Relaxed point defects in MgN3ScZr (P3m1)

Each is one defect in a periodic cell, named by the atoms that it adds and removes. Nearby atoms may have rearranged, and its site needn't be the most stable one. Unless it was free, the lattice is the bulk crystal's, which may come from another functional.

N in place of one Mg atom (Mg8N28Sc9Zr9, charge +1), loosely relaxed in r2SCAN:
54
Lattice="4.8132 -2.7789 -7.7386 0 5.5578 -7.7386 4.8132 2.7789 7.7386" pbc="T T T"
N 4.818 2.772 -11.678
N 4.813 0.906 -9.172
N 3.194 3.694 -9.186
N 6.425 3.695 -9.194
Mg 4.815 2.762 -7.778
N 4.788 -2.163 -7.17
N 4.807 -1.11 -6.639
N 3.23 1.795 -6.53
N 6.411 1.792 -6.534
N 4.823 4.615 -6.514
N 1.681 4.613 -6.43
N 7.967 4.61 -6.439
Sc 3.221 3.672 -5.384
Sc 6.378 3.68 -5.386
Sc 4.801 1.002 -5.341
Sc 1.739 6.382 -5.286
Sc 7.861 6.387 -5.287
N 3.234 -0.034 -3.964
N 6.396 -0.034 -3.962
N 4.815 2.736 -3.994
N 1.612 2.767 -3.917
N 8.024 2.77 -3.914
N 3.211 5.544 -3.924
N 6.419 5.542 -3.916
Zr 3.211 1.824 -2.654
Zr 6.417 1.827 -2.657
Zr 1.585 -0.912 -2.55
Zr 4.808 -0.94 -2.646
Zr 1.601 4.611 -2.625
Zr 4.814 4.623 -2.648
Zr 8.024 4.613 -2.623
Zr 3.234 7.419 -2.545
N 4.813 0.907 -1.475
N 1.679 0.961 -1.519
N 7.942 0.965 -1.513
N 3.218 3.699 -1.482
N 6.404 3.697 -1.479
N 4.81 6.401 -1.517
Mg 1.796 2.85 -0.124
Mg 7.835 2.848 -0.119
Mg 3.207 -0.012 -0.033
Mg 6.42 -0.009 -0.034
Mg 4.814 2.772 -0.046
Mg 3.26 5.589 -0.035
Mg 6.376 5.592 -0.028
N 3.196 1.83 1.219
N 6.441 1.829 1.22
N 4.82 4.626 1.219
Sc 4.795 0.916 2.343
Sc 4.802 6.482 2.348
Sc 3.2 3.702 2.366
Sc 6.402 3.698 2.362
N 4.818 2.77 3.851
Zr 4.816 4.609 5.144

N in place of one Mg atom (Mg8N28Sc9Zr9, charge +3), loosely relaxed in r2SCAN:
54
Lattice="4.8132 -2.7789 -7.7386 0 5.5578 -7.7386 4.8132 2.7789 7.7386" pbc="T T T"
N 4.81 2.761 -14.522
N 4.807 2.779 -11.616
Zr 6.409 1.854 -10.338
N 4.809 0.897 -9.154
N 6.434 3.717 -9.161
N 3.181 3.716 -9.147
Mg 4.805 2.778 -7.774
N 4.806 -1.426 -6.682
N 1.179 4.857 -6.686
N 8.429 4.855 -6.669
N 3.219 1.848 -6.517
N 6.418 1.854 -6.515
N 4.823 4.622 -6.518
Sc 4.819 1.007 -5.363
Sc 6.358 3.667 -5.374
Sc 3.28 3.666 -5.345
N 4.811 2.77 -4.051
N 3.228 -0.019 -3.965
N 6.38 -0.021 -3.97
N 1.607 2.804 -3.968
N 8.022 2.812 -3.963
N 3.18 5.535 -3.973
N 6.442 5.545 -3.957
Zr 3.212 1.846 -2.651
Zr 6.421 1.853 -2.65
Zr 4.82 4.623 -2.656
Zr 4.807 -0.935 -2.606
Zr 8.027 4.633 -2.604
N 4.811 0.944 -1.488
N 1.687 0.972 -1.538
N 7.931 0.972 -1.542
N 3.216 3.696 -1.488
N 6.394 3.692 -1.486
N 4.81 6.38 -1.542
Mg 3.22 0.088 -0.092
Mg 6.4 0.091 -0.091
Mg 1.695 2.742 -0.091
Mg 7.933 2.747 -0.088
Mg 3.286 5.501 -0.089
Mg 6.344 5.506 -0.084
Mg 4.814 2.777 -0.043
N 3.199 1.841 1.236
N 6.432 1.84 1.231
N 4.814 4.637 1.236
Sc 4.813 0.927 2.356
Sc 3.216 3.695 2.362
Sc 6.416 3.7 2.356
Sc 1.715 0.988 2.5
Sc 7.913 0.984 2.488
Sc 4.812 6.346 2.503
N 4.811 2.774 3.865
Zr 3.242 1.87 5.2
Zr 6.392 1.867 5.185
Zr 4.811 4.59 5.201

N in place of one Mg atom (Mg8N28Sc9Zr9, charge -1, atomic moments summing to 1.4 μB), loosely relaxed in r2SCAN:
54
Lattice="4.8132 -2.7789 -7.7386 0 5.5578 -7.7386 4.8132 2.7789 7.7386" pbc="T T T"
N 4.806 2.781 -11.685
N 4.793 0.931 -9.198
N 3.197 3.706 -9.183
N 6.398 3.713 -9.201
Mg 6.372 -0.017 -7.771
Mg 4.802 2.78 -7.777
Mg 8.011 2.818 -7.774
N 0.739 5.128 -7.044
N 3.18 1.862 -6.527
N 6.416 1.852 -6.523
N 1.761 4.536 -6.518
N 4.787 4.647 -6.525
N 4.782 -0.778 -6.424
N 7.874 4.576 -6.425
Sc 6.354 -1.757 -5.396
Sc 4.79 0.966 -5.389
Sc 6.366 3.7 -5.389
Sc 9.508 3.706 -5.398
Sc 3.247 3.678 -5.346
N 3.192 0.005 -3.91
N 6.399 -0.005 -3.929
N 1.59 2.791 -3.928
N 4.789 2.786 -3.941
N 8.013 2.79 -3.926
N 3.185 5.559 -3.927
N 6.402 5.565 -3.905
Zr 3.185 1.858 -2.656
Zr 6.402 1.857 -2.653
Zr 4.789 4.639 -2.656
Zr 7.994 4.633 -2.65
Zr 4.789 -0.908 -2.65
Zr 8.033 -0.907 -2.562
Zr 9.613 1.828 -2.562
Zr 1.595 4.629 -2.649
N 4.804 0.929 -1.467
N 1.655 0.977 -1.531
N 7.941 0.967 -1.521
N 3.185 3.712 -1.474
N 6.406 3.705 -1.469
N 4.793 6.407 -1.534
Mg 3.306 0.055 -0.081
Mg 6.416 5.437 -0.08
Mg 6.445 -0.002 -0.019
Mg 4.803 2.781 -0.048
Mg 8.035 2.75 -0.016
N 3.181 1.847 1.206
N 6.401 1.858 1.214
N 4.8 4.655 1.206
Sc 8.035 0.912 2.284
Sc 3.182 3.715 2.329
Sc 4.795 0.931 2.354
Sc 6.4 3.71 2.352
N 4.802 2.783 3.829
Zr 6.384 1.871 5.164

N in place of one Mg atom (Mg8N28Sc9Zr9, charge -3), loosely relaxed in r2SCAN:
54
Lattice="4.8132 -2.7789 -7.7386 0 5.5578 -7.7386 4.8132 2.7789 7.7386" pbc="T T T"
N 4.801 2.786 -11.682
N 4.792 0.93 -9.204
N 3.195 3.709 -9.18
N 6.396 3.711 -9.207
Mg 6.349 -0.053 -7.758
Mg 4.791 2.781 -7.771
Mg 8.024 2.847 -7.767
Mg 6.426 5.547 -7.766
N 0.723 5.165 -6.858
N 4.737 -0.72 -6.463
N 3.184 1.839 -6.534
N 6.42 1.848 -6.526
N 1.828 4.494 -6.467
N 4.811 4.649 -6.534
N 7.808 4.577 -6.462
Sc 4.801 0.955 -5.384
Sc 6.375 3.701 -5.39
Sc 3.233 3.685 -5.343
N 3.192 0.004 -3.909
N 6.395 0.004 -3.923
N 1.589 2.777 -3.91
N 4.789 2.784 -3.906
N 8.003 2.79 -3.915
N 3.197 5.565 -3.907
N 6.399 5.562 -3.901
Zr 4.784 -0.907 -2.667
Zr 3.173 1.854 -2.663
Zr 4.785 4.645 -2.662
Zr 7.998 4.64 -2.67
Zr 8.017 -0.906 -2.583
Zr 9.606 1.836 -2.586
Zr 6.384 1.862 -2.648
Zr 1.595 4.625 -2.64
N 4.796 0.921 -1.457
N 1.644 0.963 -1.519
N 7.944 0.967 -1.534
N 3.184 3.71 -1.474
N 6.413 3.713 -1.463
N 4.8 6.423 -1.523
Mg 3.257 0.019 -0.053
Mg 4.797 2.785 -0.054
Mg 6.428 5.493 -0.059
Mg 8.031 2.771 -0.024
N 3.197 1.854 1.193
N 6.395 1.86 1.201
N 4.802 4.644 1.186
Sc 8.097 0.881 2.209
Sc 1.555 0.925 2.318
Sc 4.804 0.921 2.338
Sc 3.186 3.72 2.322
Sc 6.41 3.71 2.333
Sc 4.785 6.541 2.3
N 4.799 2.781 3.819
Zr 6.373 1.879 5.169

N in place of one Mg atom (Mg8N28Sc9Zr9, charge +2, atomic moments summing to 0.7 μB), loosely relaxed in r2SCAN:
54
Lattice="4.8132 -2.7789 -7.7386 0 5.5578 -7.7386 4.8132 2.7789 7.7386" pbc="T T T"
N 4.805 2.78 -14.591
N 4.815 2.777 -11.61
Zr 4.807 4.624 -10.336
N 4.811 0.898 -9.156
N 6.436 3.713 -9.163
N 3.184 3.713 -9.147
Mg 4.809 2.777 -7.768
N 1.211 4.854 -6.682
N 4.803 -1.356 -6.645
N 8.382 4.846 -6.642
N 3.219 1.846 -6.516
N 6.422 1.849 -6.516
N 4.822 4.622 -6.515
Sc 4.815 0.971 -5.373
Sc 3.264 3.669 -5.351
Sc 6.375 3.675 -5.375
N 4.814 2.772 -4.053
N 3.229 -0.015 -3.95
N 1.612 2.801 -3.959
N 3.187 5.534 -3.956
N 6.391 -0.022 -3.949
N 8.025 2.805 -3.948
N 6.438 5.542 -3.942
Zr 3.208 1.843 -2.654
Zr 6.415 1.85 -2.656
Zr 4.815 4.625 -2.654
Zr 1.599 4.624 -2.597
Zr 8.026 4.629 -2.6
N 4.812 0.939 -1.478
N 1.686 0.975 -1.541
N 7.937 0.971 -1.544
N 3.214 3.695 -1.48
N 6.402 3.692 -1.477
N 4.81 6.381 -1.544
Mg 3.191 0.076 -0.082
Mg 6.435 0.076 -0.08
Mg 1.669 2.721 -0.085
Mg 7.958 2.722 -0.078
Mg 3.289 5.526 -0.089
Mg 6.34 5.527 -0.081
Mg 4.818 2.773 -0.049
N 3.201 1.84 1.234
N 6.429 1.841 1.234
N 4.815 4.641 1.234
Sc 4.809 0.926 2.352
Sc 3.211 3.697 2.352
Sc 6.412 3.701 2.351
Sc 1.678 0.967 2.468
Sc 7.943 0.965 2.47
Sc 4.809 6.395 2.466
N 4.815 2.776 3.853
Zr 3.24 1.873 5.185
Zr 6.387 1.869 5.185
Zr 4.808 4.59 5.186

N in place of one Mg atom (Mg8N28Sc9Zr9, charge -2, atomic moments summing to 0.7 μB), loosely relaxed in r2SCAN:
54
Lattice="4.8132 -2.7789 -7.7386 0 5.5578 -7.7386 4.8132 2.7789 7.7386" pbc="T T T"
N 4.804 2.783 -11.673
N 4.795 0.933 -9.198
N 3.203 3.704 -9.188
N 6.399 3.711 -9.198
Mg 6.365 -0.035 -7.764
Mg 4.799 2.78 -7.773
Mg 8.023 2.831 -7.768
N 0.677 5.164 -6.878
N 4.771 -0.742 -6.452
N 6.422 1.848 -6.52
N 3.178 1.854 -6.527
N 1.789 4.524 -6.542
N 4.792 4.65 -6.523
N 7.843 4.564 -6.446
Sc 4.797 0.961 -5.385
Sc 3.235 3.688 -5.36
Sc 6.371 3.697 -5.386
N 3.195 0.005 -3.912
N 6.398 -0.001 -3.921
N 1.585 2.781 -3.922
N 4.788 2.787 -3.929
N 8.009 2.791 -3.919
N 3.191 5.569 -3.916
N 6.403 5.562 -3.907
Zr 4.786 -0.913 -2.662
Zr 3.181 1.856 -2.661
Zr 6.399 1.859 -2.653
Zr 4.788 4.643 -2.662
Zr 7.995 4.638 -2.659
Zr 8.02 -0.909 -2.576
Zr 9.606 1.836 -2.573
Zr 1.599 4.626 -2.643
N 4.8 0.928 -1.468
N 1.65 0.968 -1.528
N 7.945 0.966 -1.529
N 3.186 3.712 -1.475
N 6.406 3.709 -1.469
N 4.8 6.417 -1.53
Mg 3.279 0.037 -0.079
Mg 4.802 2.783 -0.052
Mg 6.419 5.475 -0.076
Mg 6.437 -0.009 -0.024
Mg 8.035 2.764 -0.02
N 3.188 1.847 1.197
N 6.404 1.855 1.206
N 4.804 4.65 1.199
Sc 8.083 0.89 2.239
Sc 4.802 0.932 2.345
Sc 1.536 0.958 2.343
Sc 3.186 3.71 2.323
Sc 6.405 3.707 2.343
Sc 4.734 6.518 2.343
N 4.806 2.78 3.829
Zr 6.384 1.868 5.164

N in place of one Sc atom (Mg9N28Sc8Zr9, charge +2), loosely relaxed in r2SCAN:
54
Lattice="4.8132 -2.7789 -7.7386 0 5.5578 -7.7386 4.8132 2.7789 7.7386" pbc="T T T"
N 4.705 2.725 -11.557
Zr 3.208 1.858 -10.321
N 6.396 3.708 -9.213
N 4.792 0.906 -9.136
N 3.171 3.707 -9.135
Mg 6.409 0.141 -7.832
Mg 4.795 2.776 -7.752
Mg 8.01 2.78 -7.76
Mg 3.314 5.486 -7.834
Mg 9.499 5.483 -7.832
N 6.408 1.844 -6.482
N 3.211 1.859 -6.482
N 4.8 4.632 -6.483
N 8.022 4.634 -6.481
N 5.231 -1.171 -6.388
N 1.612 5.11 -6.413
Sc 6.396 3.706 -5.368
Sc 4.85 0.961 -5.311
Sc 7.953 0.958 -5.305
Sc 3.236 3.739 -5.314
Sc 9.552 3.728 -5.306
Sc 4.796 6.427 -5.309
Sc 7.998 6.419 -5.307
N 3.22 -0.012 -3.933
N 1.592 2.81 -3.928
N 4.795 2.773 -3.912
N 8.017 2.775 -3.907
N 6.409 5.563 -3.908
N 6.4 0.107 -3.817
N 3.288 5.505 -3.812
Zr 4.82 -0.941 -2.68
Zr 1.589 4.666 -2.686
Zr 6.402 1.838 -2.583
Zr 3.195 1.853 -2.595
Zr 9.608 1.853 -2.574
Zr 4.79 4.633 -2.592
N 1.591 0.925 -1.471
N 4.779 0.941 -1.396
N 8.02 0.942 -1.397
N 3.191 3.685 -1.405
N 6.399 3.706 -1.397
N 4.814 6.493 -1.407
Mg 4.897 2.836 -0.09
Mg 7.894 2.842 -0.082
Mg 6.398 5.433 -0.088
Mg 6.406 0.003 -0.014
N 2.792 1.611 1.331
N 6.408 1.835 1.261
N 4.783 4.638 1.262
N 1.604 0.928 1.43
Sc 6.401 3.706 2.395
N 4.774 2.761 3.812
Zr 3.16 1.836 5.05
Zr 6.405 1.849 5.151

N in place of one Sc atom (Mg9N28Sc8Zr9, charge -2, atomic moments summing to 1.4 μB), loosely relaxed in r2SCAN:
54
Lattice="4.8132 -2.7789 -7.7386 0 5.5578 -7.7386 4.8132 2.7789 7.7386" pbc="T T T"
N 4.752 2.679 -11.501
Zr 3.229 1.833 -10.321
Zr 1.627 4.601 -10.332
N 4.83 0.905 -9.167
N 3.214 3.699 -9.183
N 6.421 3.694 -9.191
Mg 4.819 2.77 -7.752
Mg 6.42 5.544 -7.753
N 4.74 -0.893 -6.877
N 1.604 4.469 -6.582
N 3.241 1.807 -6.477
N 6.42 1.822 -6.488
N 4.825 4.618 -6.496
N 8.042 4.634 -6.488
N 5.222 -1.171 -5.747
Sc 6.414 3.696 -5.357
Sc 3.146 3.756 -5.401
Sc 4.823 1.001 -5.302
Sc 7.953 6.42 -5.301
N 3.218 -0.009 -3.905
N 1.617 2.774 -3.9
N 4.836 2.762 -3.896
N 8.027 2.769 -3.86
N 6.439 5.535 -3.894
N 6.466 0.091 -3.761
N 3.294 5.501 -3.822
Zr 4.84 -0.954 -2.685
Zr 1.596 4.641 -2.679
Zr 3.235 1.836 -2.594
Zr 6.436 1.834 -2.581
Zr 9.615 1.853 -2.596
Zr 4.817 4.62 -2.605
N 1.622 0.907 -1.437
N 4.812 0.91 -1.446
N 8.042 0.911 -1.43
N 3.225 3.69 -1.442
N 6.416 3.699 -1.362
N 4.829 6.465 -1.443
Mg 1.743 2.786 -0.04
Mg 4.855 2.789 -0.006
Mg 7.927 2.825 -0.045
Mg 3.232 5.536 -0.009
Mg 6.421 5.504 -0.005
Mg 4.87 8.2 -0.04
Mg 3.132 0.035 0.064
N 3.345 1.922 1.159
N 6.468 1.836 1.262
N 4.83 4.614 1.265
Sc 4.728 0.937 2.342
Sc 3.197 3.631 2.364
Sc 6.404 3.7 2.389
Sc 4.861 6.515 2.361
N 4.817 2.76 3.842
Zr 3.189 1.837 5.063

N in place of one Sc atom (Mg9N28Sc8Zr9, charge -4), loosely relaxed in r2SCAN:
54
Lattice="4.8132 -2.7789 -7.7386 0 5.5578 -7.7386 4.8132 2.7789 7.7386" pbc="T T T"
N 4.775 2.64 -11.487
Zr 4.81 -0.921 -10.32
Zr 3.241 1.839 -10.326
Zr 1.657 4.614 -10.337
N 4.846 0.9 -9.168
N 3.243 3.704 -9.211
N 6.434 3.694 -9.198
Mg 4.839 2.773 -7.757
Mg 6.439 5.544 -7.756
Mg 0.085 5.513 -7.738
N 4.699 -0.863 -6.83
N 1.632 4.471 -6.595
N 3.212 1.845 -6.494
N 6.453 1.835 -6.502
N 4.844 4.617 -6.513
N 8.057 4.613 -6.501
N 5.255 -1.166 -5.581
Sc 4.865 0.891 -5.361
Sc 3.18 3.737 -5.405
Sc 6.444 3.694 -5.354
Sc 0.088 3.761 -5.39
N 3.184 0.017 -3.894
N 1.635 2.776 -3.904
N 4.85 2.775 -3.905
N 8.032 2.776 -3.868
N 6.442 5.53 -3.904
N 3.309 5.503 -3.811
N 6.517 0.107 -3.744
Zr 4.885 -0.966 -2.804
Zr 1.62 4.635 -2.671
Zr 3.25 1.822 -2.599
Zr 6.444 1.839 -2.587
Zr 4.826 4.624 -2.616
N 4.832 0.897 -1.473
N 1.628 0.915 -1.431
N 8.064 0.915 -1.429
N 3.233 3.684 -1.429
N 6.43 3.702 -1.362
N 4.845 6.475 -1.431
Mg 1.683 2.728 0.002
Mg 4.862 2.796 -0.006
Mg 7.951 2.823 -0.013
Mg 3.248 5.532 -0.003
Mg 6.426 5.512 -0.006
Mg 3.164 0.028 0.052
N 3.367 1.911 1.141
N 6.433 1.853 1.25
N 4.83 4.623 1.266
Sc 4.768 0.937 2.334
Sc 3.2 3.599 2.35
Sc 8.095 0.906 2.378
Sc 6.424 3.701 2.376
N 4.83 2.755 3.836
Zr 3.213 1.837 5.073

N in place of one Sc atom (Mg9N28Sc8Zr9, charge -1, atomic moments summing to 0.7 μB), loosely relaxed in r2SCAN:
54
Lattice="4.8132 -2.7789 -7.7386 0 5.5578 -7.7386 4.8132 2.7789 7.7386" pbc="T T T"
N 4.719 2.724 -11.556
Zr 3.227 1.833 -10.305
N 3.202 3.7 -9.176
N 6.42 3.689 -9.187
N 4.833 0.908 -9.146
Mg 4.811 2.767 -7.752
Mg 6.411 5.547 -7.743
N 4.749 -0.946 -6.695
N 1.585 4.454 -6.596
N 3.242 1.801 -6.478
N 6.41 1.827 -6.494
N 4.815 4.619 -6.492
N 8.028 4.63 -6.485
N 5.65 -1.201 -5.912
Sc 3.136 3.75 -5.412
Sc 6.403 3.687 -5.365
Sc 4.836 1.007 -5.292
Sc 7.896 6.377 -5.261
N 3.236 -0.026 -3.92
N 1.609 2.772 -3.896
N 4.824 2.755 -3.899
N 8.028 2.765 -3.857
N 6.429 5.548 -3.895
N 6.436 0.097 -3.763
N 3.28 5.511 -3.835
Zr 1.605 4.667 -2.711
Zr 4.828 -0.943 -2.637
Zr 3.223 1.846 -2.595
Zr 6.433 1.838 -2.568
Zr 9.616 1.85 -2.588
Zr 4.803 4.624 -2.613
Zr 6.414 7.391 -2.568
N 3.214 3.704 -1.461
N 1.61 0.918 -1.413
N 4.802 0.926 -1.434
N 8.045 0.914 -1.403
N 6.415 3.709 -1.374
N 4.817 6.465 -1.447
Mg 1.791 2.863 -0.087
Mg 4.853 2.794 -0.016
Mg 7.937 2.822 -0.036
Mg 3.224 5.541 -0.019
Mg 6.416 5.493 -0.008
Mg 4.835 8.153 -0.05
Mg 3.113 0.033 0.065
N 3.312 1.927 1.138
N 6.466 1.82 1.264
N 4.819 4.6 1.264
Sc 4.703 0.927 2.344
Sc 3.193 3.644 2.369
Sc 6.412 3.69 2.382
Sc 4.853 6.508 2.359
N 4.814 2.765 3.845
Zr 3.171 1.839 5.058

N in place of one Sc atom (Mg9N28Sc8Zr9, charge -3, atomic moments summing to 0.7 μB), loosely relaxed in r2SCAN:
54
Lattice="4.8132 -2.7789 -7.7386 0 5.5578 -7.7386 4.8132 2.7789 7.7386" pbc="T T T"
N 4.762 2.657 -11.478
Zr 3.224 1.832 -10.32
Zr 1.623 4.609 -10.331
N 4.836 0.897 -9.17
N 3.219 3.702 -9.193
N 6.422 3.697 -9.193
Mg 4.817 2.766 -7.755
Mg 6.418 5.544 -7.756
Mg 0.065 5.499 -7.737
N 4.726 -0.827 -6.859
N 1.611 4.476 -6.582
N 3.208 1.825 -6.488
N 6.447 1.832 -6.495
N 4.828 4.614 -6.503
N 8.036 4.625 -6.496
N 5.114 -1.194 -5.65
Sc 4.849 0.902 -5.364
Sc 3.161 3.734 -5.402
Sc 6.409 3.68 -5.35
Sc 7.973 6.409 -5.321
N 3.195 -0.006 -3.892
N 1.621 2.777 -3.901
N 4.838 2.776 -3.897
N 8.019 2.77 -3.865
N 6.438 5.529 -3.886
N 6.493 0.083 -3.76
N 3.298 5.504 -3.818
Zr 4.852 -0.962 -2.731
Zr 1.606 4.637 -2.673
Zr 3.241 1.831 -2.613
Zr 6.432 1.829 -2.592
Zr 9.612 1.853 -2.595
Zr 4.814 4.618 -2.607
N 4.812 0.903 -1.461
N 1.62 0.915 -1.431
N 8.045 0.913 -1.441
N 3.228 3.686 -1.435
N 6.414 3.697 -1.363
N 4.836 6.469 -1.427
Mg 1.717 2.776 -0.03
Mg 4.853 2.788 -0.009
Mg 7.934 2.832 -0.038
Mg 3.239 5.543 -0.002
Mg 6.42 5.511 -0.002
Mg 3.135 0.033 0.061
N 6.447 1.84 1.249
N 3.343 1.919 1.158
N 4.833 4.619 1.264
Sc 4.735 0.936 2.339
Sc 3.208 3.635 2.359
Sc 6.411 3.703 2.388
Sc 4.873 6.535 2.357
N 4.819 2.754 3.838
Zr 3.2 1.839 5.073

N in place of one Zr atom (Mg9N28Sc9Zr8, charge +1), loosely relaxed in r2SCAN:
54
Lattice="4.8132 -2.7789 -7.7386 0 5.5578 -7.7386 4.8132 2.7789 7.7386" pbc="T T T"
N 4.812 2.604 -11.741
Zr 3.27 1.859 -10.46
N 4.812 4.634 -9.378
N 3.626 3.954 -9.277
N 5.982 3.958 -9.302
N 4.819 0.944 -9.204
Mg 4.814 2.685 -7.717
N 8.02 4.616 -6.55
N 4.823 -0.927 -6.486
N 3.214 1.866 -6.543
N 6.436 1.872 -6.55
N 1.622 4.618 -6.549
N 4.82 4.635 -6.47
Sc 4.81 0.891 -5.352
Sc 3.205 3.706 -5.421
Sc 6.416 3.71 -5.426
N 3.059 0.089 -4.005
N 6.572 0.093 -4
N 4.814 2.735 -3.882
N 1.617 2.784 -3.899
N 8.014 2.789 -3.888
N 3.175 5.581 -3.882
N 6.461 5.586 -3.882
Zr 1.639 -0.879 -2.72
Zr 3.186 1.808 -2.719
Zr 6.449 1.807 -2.722
Zr 1.555 4.629 -2.719
Zr 0.009 1.854 -2.574
Zr 4.817 4.635 -2.594
N 4.807 0.437 -1.544
N 1.611 0.927 -1.46
N 8.01 0.918 -1.467
N 3.198 3.703 -1.462
N 6.418 3.707 -1.458
N 4.813 6.498 -1.462
Mg 3.135 0.046 0.019
Mg 6.505 0.053 0.022
Mg 1.639 2.797 -0.04
Mg 8 2.796 -0.036
Mg 4.826 2.881 0.044
Mg 3.301 5.511 0.042
Mg 6.341 5.506 0.044
Mg 4.819 8.306 -0.042
N 6.413 1.849 1.195
N 3.236 1.852 1.189
N 4.82 4.632 1.234
Sc 4.813 0.934 2.317
Sc 3.201 3.705 2.341
Sc 6.421 3.706 2.345
Sc 4.811 6.496 2.339
Sc 1.567 0.951 2.385
Sc 8.054 0.952 2.388
N 4.82 2.772 3.843
Zr 3.188 1.903 5.018

N in place of one Zr atom (Mg9N28Sc9Zr8, charge -1), loosely relaxed in r2SCAN:
54
Lattice="4.8132 -2.7789 -7.7386 0 5.5578 -7.7386 4.8132 2.7789 7.7386" pbc="T T T"
N 4.806 2.618 -11.707
Zr 6.352 1.879 -10.453
Zr 3.236 1.948 -10.349
Zr 1.684 4.607 -10.342
N 4.833 0.961 -9.196
N 6.155 4.052 -9.244
N 2.996 3.579 -9.087
Mg 4.72 2.783 -7.759
Mg 3.177 5.474 -7.76
N 6.424 1.887 -6.577
N 4.818 -0.929 -6.493
N 3.213 1.842 -6.494
N 1.604 4.634 -6.497
N 4.799 4.618 -6.482
N 8.024 4.634 -6.513
Sc 4.825 0.904 -5.366
Sc 3.188 3.697 -5.396
Sc 6.415 3.718 -5.411
N 6.578 0.093 -4.058
N 3.068 0.075 -3.964
N 4.813 2.737 -3.907
N 1.626 2.789 -3.895
N 8.012 2.751 -3.916
N 3.177 5.575 -3.905
N 6.424 5.561 -3.911
Zr 3.197 1.784 -2.72
Zr 6.477 1.845 -2.744
Zr 0.008 1.858 -2.604
Zr 4.787 4.618 -2.582
N 5.178 -0.716 -2.038
N 4.974 0.509 -1.481
N 1.632 0.931 -1.455
N 8.055 0.947 -1.475
N 6.349 3.62 -1.456
N 3.194 3.701 -1.461
N 4.713 6.482 -1.457
Mg 1.65 2.804 -0.063
Mg 6.503 0.046 0.031
Mg 8.006 2.78 -0.019
Mg 4.85 2.858 0.024
Mg 6.394 5.542 -0.007
Mg 3.291 5.55 0.025
Mg 4.809 8.322 -0.025
N 3.25 1.835 1.158
N 6.429 1.846 1.228
N 4.834 4.643 1.218
Sc 4.819 0.932 2.332
Sc 3.209 3.713 2.321
Sc 1.583 0.96 2.37
Sc 8.058 0.957 2.436
Sc 6.419 3.697 2.364
Sc 4.805 6.504 2.36
N 4.794 2.787 3.815
Zr 3.216 1.913 4.996

N in place of one Zr atom (Mg9N28Sc9Zr8, charge -3, atomic moments summing to 1.4 μB), loosely relaxed in r2SCAN:
54
Lattice="4.8132 -2.7789 -7.7386 0 5.5578 -7.7386 4.8132 2.7789 7.7386" pbc="T T T"
N 4.755 2.613 -11.79
Zr 3.235 1.947 -10.38
N 5.864 4.051 -9.848
N 4.816 0.954 -9.206
N 3.047 3.628 -9.124
N 6.537 3.619 -8.837
Mg 4.716 2.769 -7.744
N 4.797 -0.912 -6.512
N 3.195 1.862 -6.503
N 6.39 1.868 -6.523
N 1.605 4.649 -6.523
N 4.797 4.647 -6.515
N 8 4.655 -6.523
Sc 3.172 3.71 -5.402
Sc 6.405 3.715 -5.399
Sc 4.808 0.905 -5.32
N 6.539 0.146 -4.058
N 3.065 0.085 -3.977
N 1.567 2.816 -3.929
N 4.795 2.777 -3.929
N 8.028 2.781 -3.935
N 3.17 5.584 -3.928
N 6.416 5.582 -3.93
Zr 9.59 1.878 -2.654
Zr 1.549 4.632 -2.743
Zr 1.698 -0.922 -2.602
Zr 3.255 1.778 -2.601
Zr 6.348 1.784 -2.64
Zr 4.806 4.639 -2.591
N 1.577 0.945 -1.453
N 8 0.911 -1.466
N 3.175 3.744 -1.479
N 6.384 3.727 -1.475
N 4.764 6.499 -1.479
N 4.802 1.111 -1.38
Mg 3.25 -0.017 -0.082
Mg 6.379 0.093 -0.007
Mg 1.605 2.812 -0.048
Mg 4.803 2.801 -0.045
Mg 7.987 2.804 -0.016
Mg 3.263 5.529 -0.01
Mg 6.397 5.564 -0.045
N 3.201 1.852 1.215
N 6.41 1.867 1.234
N 4.814 4.639 1.182
Sc 4.793 0.958 2.337
Sc 3.173 3.734 2.337
Sc 4.773 6.506 2.336
Sc 8.041 0.949 2.42
Sc 1.555 0.959 2.354
Sc 6.404 3.714 2.361
N 4.764 2.797 3.809
Zr 3.191 1.908 4.997
Mg 4.788 2.771 7.69

N in place of one Zr atom (Mg9N28Sc9Zr8, charge -5), loosely relaxed in r2SCAN:
54
Lattice="4.8132 -2.7789 -7.7386 0 5.5578 -7.7386 4.8132 2.7789 7.7386" pbc="T T T"
N 4.695 2.617 -11.844
Zr 3.259 1.975 -10.373
Zr 6.364 1.966 -10.374
N 5.913 3.984 -10.012
N 4.798 0.961 -9.188
N 3.032 3.647 -9.113
N 6.595 3.611 -8.822
Mg 6.414 0.027 -7.782
Mg 4.787 2.821 -7.771
N 4.797 -0.911 -6.52
N 3.199 1.873 -6.52
N 6.398 1.867 -6.51
N 4.796 4.648 -6.505
N 8.003 4.649 -6.513
N 1.608 4.657 -6.516
Sc 3.172 3.714 -5.378
Sc 6.421 3.708 -5.396
Sc 6.351 -1.818 -5.34
Sc 4.82 0.914 -5.321
N 6.505 0.19 -4.097
N 3.058 0.09 -3.981
N 1.562 2.799 -3.937
N 4.785 2.774 -3.935
N 8.033 2.778 -3.94
N 3.208 5.563 -3.936
N 6.415 5.594 -3.933
Zr 9.592 1.874 -2.686
Zr 1.67 -0.912 -2.611
Zr 7.882 -0.931 -2.639
Zr 3.237 1.796 -2.61
Zr 6.342 1.766 -2.634
Zr 4.809 4.642 -2.595
N 7.986 0.931 -1.45
N 3.214 3.72 -1.456
N 6.389 3.726 -1.479
N 4.802 6.482 -1.46
N 1.57 0.951 -1.441
N 4.784 1.112 -1.374
Mg 3.242 -0.015 -0.08
Mg 4.798 2.799 -0.05
Mg 6.397 5.567 -0.051
Mg 6.369 0.014 -0.033
Mg 9.599 -0.008 -0.049
Mg 7.989 2.806 -0.035
Mg 3.268 5.526 -0.026
N 3.193 1.845 1.222
N 6.4 1.861 1.218
N 4.818 4.633 1.172
Sc 8.038 0.932 2.414
Sc 4.787 0.96 2.361
Sc 3.183 3.718 2.352
Sc 6.41 3.713 2.353
Sc 4.791 6.504 2.353
N 4.777 2.814 3.803
